Relaxed surfaces of LiNaN2Sn2 (Pmn21)

Miller indices refer to the conventional cell with roughly a = 3.3 Å, b = 5.7 Å, c = 10.5 Å. A slab's termination, or an adsorbate's site, needn't be the most stable one. Unless it was free, the lattice is the bulk crystal's, which may come from another functional.

A (001) slab (4 Li, 8 N, 4 Na and 8 Sn atoms), relaxed in r2SCAN+rVV10 with the first 8 atoms held:
24
Lattice="5.6763 0 0 0 6.5611 0 0 0 25.3834" pbc="T T F"
Na 2.397 0 12.692
Na 2.397 3.281 12.692
Li 5.208 1.64 13.057
Li 5.208 4.921 13.057
N 0.459 0 14.194
N 3.373 1.64 14.227
N 0.459 3.281 14.194
N 3.373 4.921 14.227
Na 3.109 4.921 7.42
Li 0.365 0.052 7.941
Li 0.365 3.228 7.941
N 5.089 4.921 8.737
N 5.134 1.64 8.817
N 2.145 3.316 8.855
N 2.145 6.525 8.855
Sn 4.076 0.017 9.882
Sn 4.076 3.263 9.882
Sn 1.315 1.64 10
Sn 1.237 4.921 10.031
Sn 1.438 1.64 15.289
Sn 4.281 3.291 15.359
Sn 1.453 4.921 15.36
Sn 4.281 6.551 15.359
Na 3.282 1.64 17.737

A (110) slab (8 Li, 16 N, 8 Na and 16 Sn atoms), relaxed in r2SCAN+rVV10 with the first 20 atoms held:
48
Lattice="6.5561 0 0 0 10.5634 0 0 0 26.1574" pbc="T T F"
Li 3.678 0.269 11.183
N 0.458 6.72 11.216
N 3.671 6.688 11.178
Na 0.377 10.467 11.169
N 2.055 1.406 12.139
N 5.267 1.439 12.101
Na 5.348 5.186 12.148
Li 2.047 5.551 12.134
Sn 0.382 2.514 13.066
Sn 3.66 2.56 13.067
Sn 0.423 7.842 13.091
Sn 3.702 7.795 13.091
Li 2.037 0.269 14.023
N 2.029 6.688 14.019
Na 5.292 10.467 14.01
N 5.373 6.72 14.056
N 3.625 1.439 14.941
N 0.413 1.406 14.979
Na 3.706 5.186 14.988
Li 0.405 5.551 14.975
Sn 3.814 6.297 7.034
Sn 0.545 6.631 7.015
Na 2.024 0.002 8.306
N 5.45 6.513 8.332
N 2.172 6.365 8.369
Li 5.289 0.294 8.712
N 0.337 1.306 9.29
N 3.69 1.19 9.401
Na 0.417 4.943 9.535
Li 3.502 5.148 9.792
Sn 2.031 2.353 10.066
Sn 5.27 2.447 10.093
Sn 2.072 7.734 10.131
Sn 5.351 7.724 10.171
Sn 5.288 2.443 15.986
Sn 2.012 2.453 16.027
Sn 2.053 7.634 16.092
Sn 5.37 7.728 16.065
Li 0.582 10.429 16.365
Na 3.667 10.225 16.623
N 0.393 6.472 16.756
N 3.746 6.588 16.868
Li 5.35 5.576 17.445
N 1.912 1.084 17.788
N 5.189 1.231 17.825
Na 2.06 5.284 17.851
Sn 0.269 1.015 19.123
Sn 3.538 1.35 19.142

A (001) slab (2 Li, 4 N, 2 Na and 4 Sn atoms), relaxed in r2SCAN+rVV10 with the first 6 atoms held:
12
Lattice="3.2806 0 0 0 5.6763 0 0 0 22.7582" pbc="T T F"
N 0 2.303 8.945
N 1.64 5.217 8.912
Sn 0 4.233 10.02
Sn 1.64 1.395 10.066
Na 0 2.397 12.692
Li 1.64 5.208 13.057
Na 1.64 3.269 7.401
Li 0 0.476 7.946
N 0 0.443 14.066
N 1.64 3.372 14.118
Sn 1.64 1.436 15.252
Sn 0 4.276 15.266

A (011) slab (6 Li, 12 N, 6 Na and 12 Sn atoms), relaxed in r2SCAN+rVV10 with the first 17 atoms held:
36
Lattice="3.2806 0 0 0 11.9919 0 0 0 30.2161" pbc="T T F"
Na 0 11.245 12.41
Sn 0 2.476 12.763
Sn 1.64 8.495 12.806
N 1.64 3.918 13.106
Li 0 5.358 13.384
N 1.64 10.355 13.997
Li 1.64 0.262 15.06
Sn 1.64 3.779 15.285
Sn 0 9.797 15.327
N 0 5.196 15.554
Na 1.64 7.011 15.688
N 0 11.692 16.415
Na 0 1.94 17.41
Sn 0 5.163 17.763
Sn 1.64 11.182 17.806
N 1.64 6.605 18.106
Li 0 8.045 18.384
Sn 0 0.656 6.965
Na 0 9.195 7.515
N 1.64 1.697 8.008
Li 0 2.892 8.555
N 1.64 8.284 8.87
Sn 0 7.39 9.877
Sn 1.64 1.211 10.159
Li 1.64 9.681 10.282
N 0 2.616 10.543
Na 1.64 4.562 10.768
N 0 9.039 11.455
N 1.64 1.079 18.936
Li 1.64 3.072 19.416
Sn 0 0.853 20.397
Sn 1.64 6.703 20.363
N 0 7.98 20.452
N 0 3.006 20.812
Na 1.64 9.711 20.858
Sn 1.64 3.909 21.95

A (012) slab (6 Li, 12 N, 6 Na and 12 Sn atoms), relaxed in r2SCAN+rVV10 with the first 15 atoms held:
36
Lattice="3.2806 0 0 0 15.5069 0 0 0 28.7277" pbc="T T F"
N 0 11.287 12.103
Na 0 13.729 12.323
Na 1.64 6.622 12.924
N 0 4.862 13.383
Sn 1.64 3.433 13.586
Sn 1.64 11.254 13.584
N 1.64 13.398 14.112
Li 1.64 0.032 14.506
Li 0 8.47 15.143
N 1.64 7.017 15.344
Sn 0 5.542 15.484
Sn 0 13.299 15.551
N 0 15.443 15.97
Na 0 2.378 16.19
Na 1.64 10.778 16.791
Sn 0 13.11 6.743
Li 0 0.239 7.421
N 1.64 14.477 7.381
Na 0 10.054 8.393
Na 1.64 2.522 9.017
N 0 0.792 9.386
Sn 1.64 14.799 9.527
N 1.64 9.648 9.968
Li 1.64 11.446 10.816
Sn 0 9.168 11.23
N 1.64 2.92 11.387
Li 0 4.226 11.447
Sn 0 1.403 11.515
N 0 9.044 17.094
Sn 1.64 7.847 17.458
Sn 1.64 15.479 17.529
Li 1.64 4.192 17.713
N 1.64 2.185 17.897
N 0 4.673 18.99
Sn 0 2.481 19.351
Sn 1.64 5.861 19.823
